Relaxed point defects in Ge4Se3S (Pmn21)

Each is one defect in a periodic cell, named by the atoms that it adds and removes. Nearby atoms may have rearranged, and its site needn't be the most stable one. Unless it was free, the lattice is the bulk crystal's, which may come from another functional.

Cu in place of one Ge atom (CuGe31S8Se24, charge -1), relaxed in r2SCAN:
64
Lattice="0 11.4668 0 -11.241 5.7334 0 0 5.7334 11.4569" pbc="T T T"
Ge -2.916 4.111 0.036
Ge -11.072 6.925 0.007
Ge -3.006 9.918 0.023
Ge -11.134 12.661 0.017
Ge -5.552 12.719 0.143
Ge -5.538 7.001 0.155
Cu -9.225 9.343 0.463
Se -2.908 4.153 2.601
Se -11.1 7.015 2.616
S -5.441 6.984 2.607
Se -2.914 9.904 2.596
Se -8.509 9.955 2.644
S -5.45 12.712 2.596
Se -11.127 12.761 2.626
Se -8.525 15.643 2.598
Ge -8.599 13.086 2.847
Ge -5.54 4.559 2.872
Ge -3.019 7.336 2.859
Ge -8.557 7.419 2.875
Ge -5.564 10.293 2.871
Ge -3.023 13.048 2.859
Ge -11.081 10.222 3.05
Ge -11.134 15.951 3.02
Se -8.529 13.046 5.445
Se -2.936 7.241 5.468
Se -8.546 7.3 5.483
Se -5.498 10.143 5.486
S -11.016 10.253 5.509
Se -2.941 12.977 5.465
Se -5.49 15.877 5.489
S -11.026 15.985 5.471
Ge -2.905 9.849 5.784
Ge -8.543 9.904 5.778
Ge -11.093 12.685 5.763
Ge -2.904 15.576 5.799
Ge -8.539 15.681 5.77
Ge -11.121 18.41 5.753
Ge -5.504 6.999 5.915
Ge -5.507 12.725 5.922
S -5.406 6.947 8.361
Se -2.866 9.848 8.363
Se -8.496 9.937 8.383
S -5.402 12.685 8.366
Se -11.069 12.785 8.353
Se -2.888 15.589 8.368
Se -8.483 15.689 8.355
Se -11.084 18.51 8.354
Ge -2.979 7.272 8.641
Ge -5.534 10.261 8.633
Ge -2.97 13.019 8.648
Ge -8.535 13.107 8.609
Ge -5.572 15.99 8.642
Ge -8.544 18.809 8.649
Ge -11.135 10.228 8.755
Ge -11.132 15.953 8.759
Se -2.903 7.179 11.222
Se -5.519 10.137 11.219
Se -2.901 12.949 11.218
Se -8.45 12.966 11.16
Se -5.593 15.857 11.223
S -11.096 16.007 11.158
Se -8.517 18.709 11.215
S -11.077 21.686 11.185
Ge -8.584 21.352 11.451

Cu in place of one Ge atom (CuGe31S8Se24, charge +1), relaxed in r2SCAN:
64
Lattice="0 11.4668 0 -11.241 5.7334 0 0 5.7334 11.4569" pbc="T T T"
Ge -11.126 6.901 0.029
Ge -2.974 9.895 0.044
Ge -11.154 12.711 0.017
Ge -8.563 15.663 0.002
Ge -2.796 4.179 0.08
Ge -8.68 9.913 0.089
Ge -5.511 6.999 0.198
Ge -5.497 12.793 0.201
Se -2.518 4.192 2.643
S -5.387 6.925 2.645
Se -9.039 9.867 2.582
Se -3.072 9.856 2.615
Se -11.12 12.773 2.598
S -5.371 12.799 2.643
Se -8.467 15.614 2.63
Se -11.121 18.419 2.632
Ge -5.586 4.5 2.914
Ge -2.984 7.25 2.907
Ge -8.626 7.376 2.864
Ge -5.616 10.401 2.925
Ge -8.597 13.03 2.889
Ge -2.903 13.122 2.889
Ge -11.175 15.871 3.023
Cu -0.051 4.735 3.299
Se -8.549 7.26 5.434
Se -8.539 12.985 5.436
S -11.099 15.942 5.424
Se -2.914 7.232 5.466
Se -5.517 10.21 5.495
Se -2.868 13.012 5.462
Se -5.569 15.905 5.458
S -0.003 4.422 5.56
Ge -8.497 15.648 5.736
Ge -11.154 18.362 5.689
Ge -8.675 9.872 5.772
Ge -2.88 9.888 5.771
Ge -11.185 12.58 5.755
Ge -2.715 15.626 5.807
Ge -5.531 6.998 5.861
Ge -5.506 12.766 5.914
S -5.432 6.965 8.312
Se -8.431 9.891 8.309
Se -2.809 9.87 8.321
Se -11.135 12.741 8.347
S -5.421 12.711 8.344
Se -8.416 15.647 8.314
Se -11.105 18.493 8.283
Se -2.761 15.612 8.358
Ge -5.541 10.29 8.645
Ge -2.981 13.024 8.631
Ge -8.582 13.067 8.608
Ge -5.571 16.033 8.606
Ge -8.561 18.774 8.605
Ge -2.991 7.295 8.652
Ge -11.181 10.188 8.735
Ge -11.163 15.956 8.665
S -11.08 15.996 11.083
Se -2.931 7.254 11.242
Se -5.44 10.161 11.239
Se -8.557 12.997 11.17
Se -2.953 12.991 11.206
Se -5.526 15.928 11.198
Se -8.561 18.736 11.171
S -11.038 21.69 11.201

Cu in place of one Ge atom (CuGe31S8Se24, atomic moments summing to 0.7 μB), loosely relaxed in r2SCAN:
64
Lattice="0 11.4668 0 -11.241 5.7334 0 0 5.7334 11.4569" pbc="T T T"
Ge -11.099 6.913 0.031
Ge -2.978 9.898 0.037
Ge -11.153 12.706 0.018
Ge -8.593 15.649 0.005
Ge -2.802 4.162 0.062
Ge -8.68 9.939 0.089
Ge -5.496 6.995 0.199
Ge -5.495 12.791 0.184
Se -2.547 4.194 2.639
S -5.408 6.935 2.647
Se -9.081 9.886 2.586
Se -3.039 9.888 2.614
Se -11.138 12.78 2.588
S -5.355 12.797 2.629
Se -8.449 15.622 2.625
Se -11.094 18.43 2.633
Ge -5.55 4.512 2.899
Ge -2.997 7.277 2.901
Ge -8.607 7.413 2.854
Ge -5.566 10.398 2.911
Ge -8.609 13 2.881
Ge -2.899 13.111 2.894
Ge -11.107 15.879 3.005
Cu -0.11 4.719 3.328
Se -8.55 7.263 5.424
Se -8.57 12.976 5.436
S -11.044 15.938 5.418
Se -2.93 7.226 5.471
Se -5.515 10.18 5.502
Se -2.899 13.002 5.477
Se -5.532 15.893 5.454
S -11.213 10.148 5.582
Ge -8.716 9.882 5.743
Ge -8.562 15.622 5.729
Ge -11.139 18.379 5.684
Ge -2.926 9.871 5.76
Ge -11.185 12.566 5.771
Ge -2.812 15.614 5.793
Ge -5.524 6.994 5.874
Ge -5.505 12.753 5.923
S -5.421 6.963 8.328
Se -8.502 9.89 8.306
Se -2.874 9.868 8.331
Se -8.478 15.643 8.321
Se -11.098 18.493 8.282
Se -11.113 12.742 8.37
S -5.397 12.706 8.364
Se -2.836 15.621 8.36
Ge -2.994 7.287 8.636
Ge -2.973 13.05 8.632
Ge -8.575 13.072 8.602
Ge -5.537 16.027 8.61
Ge -8.567 18.788 8.594
Ge -11.14 10.19 8.733
Ge -5.49 10.287 8.651
Ge -11.134 15.961 8.675
S -11.036 16.004 11.086
Se -2.929 7.244 11.228
Se -8.537 13.003 11.168
Se -2.928 12.999 11.222
Se -5.526 15.909 11.208
Se -8.567 18.741 11.158
S -11.004 21.69 11.217
Se -5.413 10.152 11.26

Cu in place of one Ge atom (CuGe63S16Se48, charge -3), relaxed in r2SCAN:
128
Lattice="-11.241 0 11.4569 11.241 0 11.4569 -11.241 11.4668 0" pbc="T T T"
Se 0.103 1.304 2.63
Se -8.51 9.956 2.589
Se -2.865 4.24 2.656
S -5.426 7.036 2.726
Ge -2.955 1.595 2.929
Ge -5.468 4.603 2.851
Ge -8.519 7.335 2.895
Ge -11.087 10.214 3.045
Se -2.881 1.694 5.548
Se 2.76 1.683 5.504
Se -5.434 4.551 5.503
S 0.249 4.567 5.496
Se -8.456 7.423 5.506
S -10.995 10.317 5.506
Se -5.46 10.304 5.53
Se -2.848 7.438 5.632
Ge 0.168 1.265 5.764
Ge -8.521 4.296 5.777
Ge -2.869 4.295 5.789
Ge -11.097 6.968 5.777
Ge -8.5 10.024 5.78
Ge -14.074 10.034 5.872
Ge -5.487 1.328 5.964
Ge -5.494 7.055 5.951
S 5.787 1.272 8.342
S -5.48 1.128 8.42
Se 0.099 1.33 8.389
Se -8.426 4.367 8.35
Se -2.802 4.406 8.412
Se 2.812 4.362 8.371
S -5.56 6.835 8.411
Se -11.17 7.046 8.374
Se 0.066 7.049 8.371
Se -14.018 10.131 8.446
Se -8.404 10.136 8.368
Se -2.79 10.155 8.408
Ge -5.729 4.33 8.485
Ge 2.722 1.351 8.638
Ge -8.562 6.957 8.586
Ge -5.519 10.338 8.612
Ge -8.498 1.237 8.692
Ge -2.97 1.26 8.673
Ge -0.029 4.425 8.735
Ge -16.771 10.141 8.67
Ge -11.104 10.158 8.737
Ge -11.329 4.417 8.822
Ge -14.273 6.981 8.795
Ge -3.182 6.959 8.82
Se -5.71 3.947 10.966
Se -8.617 7 11.141
Se -8.455 1.262 11.232
Se -2.899 1.395 11.235
Se 2.765 1.416 11.208
Se 8.411 1.483 11.241
S 0.072 4.404 11.159
S -11.378 4.453 11.197
Se 2.605 7.087 11.23
Se -16.778 10.017 11.229
S -11.035 10.163 11.162
S 0.126 10.205 11.178
Se -5.532 10.291 11.182
Ge -3.155 4.073 11.361
Ge 2.66 4.166 11.433
Se 5.601 4.412 11.404
Se -14.19 7.147 11.38
Ge -8.549 9.723 11.424
Ge -19.843 10.006 11.429
Ge 0.186 1.129 11.455
Ge -11.065 1.175 11.47
Ge -5.561 1.257 11.533
Ge -14.108 4.164 11.49
Ge -11.205 6.816 11.451
Ge 0.056 6.819 11.469
Se -3.336 7.128 11.463
Ge -2.999 9.731 11.485
Ge -14.212 9.833 11.518
Ge 5.804 1.366 11.601
Ge -16.794 6.94 11.66
Cu -7.081 5.357 12.357
Ge -5.765 7.339 12.515
Se -8.551 4.172 14.031
Se 2.668 4.204 14.048
Se -3.075 4.291 13.961
Se -8.515 9.934 14.035
S -5.493 1.325 14.069
Se 0.105 1.3 14.09
S 5.827 1.302 14.063
Se -11.096 7.04 14.094
Se 0.125 7.04 14.096
Se -14.147 9.972 14.106
Se -2.868 9.972 14.092
Ge -8.512 1.656 14.321
Ge -3.068 1.696 14.335
Ge -5.62 4.998 14.294
Ge 2.692 1.593 14.354
Ge -8.529 7.338 14.401
Ge -5.458 10.331 14.357
Ge -16.737 10.369 14.358
Ge -11.057 4.457 14.45
Ge 0.108 4.469 14.497
Ge -14.235 7.309 14.455
Ge -11.105 10.206 14.493
Ge -2.893 7.354 14.641
S -5.301 7.298 14.862
Se -2.891 1.72 16.968
Se 2.744 1.674 16.962
S 0.24 4.566 16.964
Se -8.439 7.411 16.985
S -10.995 10.298 16.951
Se -5.446 10.291 16.996
Ge 0.155 1.247 17.223
Ge -8.497 4.297 17.19
Ge -11.093 6.958 17.216
Se -2.789 7.46 17.23
Ge -8.503 10.024 17.224
Ge -5.485 1.392 17.337
Ge -2.936 4.292 17.315
Se -5.495 4.54 17.346
Ge -14.099 10.015 17.268
Ge -5.485 7.052 17.601
Se 0.1 1.313 19.848
Se -8.412 10.088 19.824
Se -2.788 4.38 19.92
Ge -2.926 1.317 20.115
Ge -5.683 4.481 20.12
S -5.489 6.913 20.116
Ge -8.607 7.005 20.138
Ge -11.192 10.17 20.21
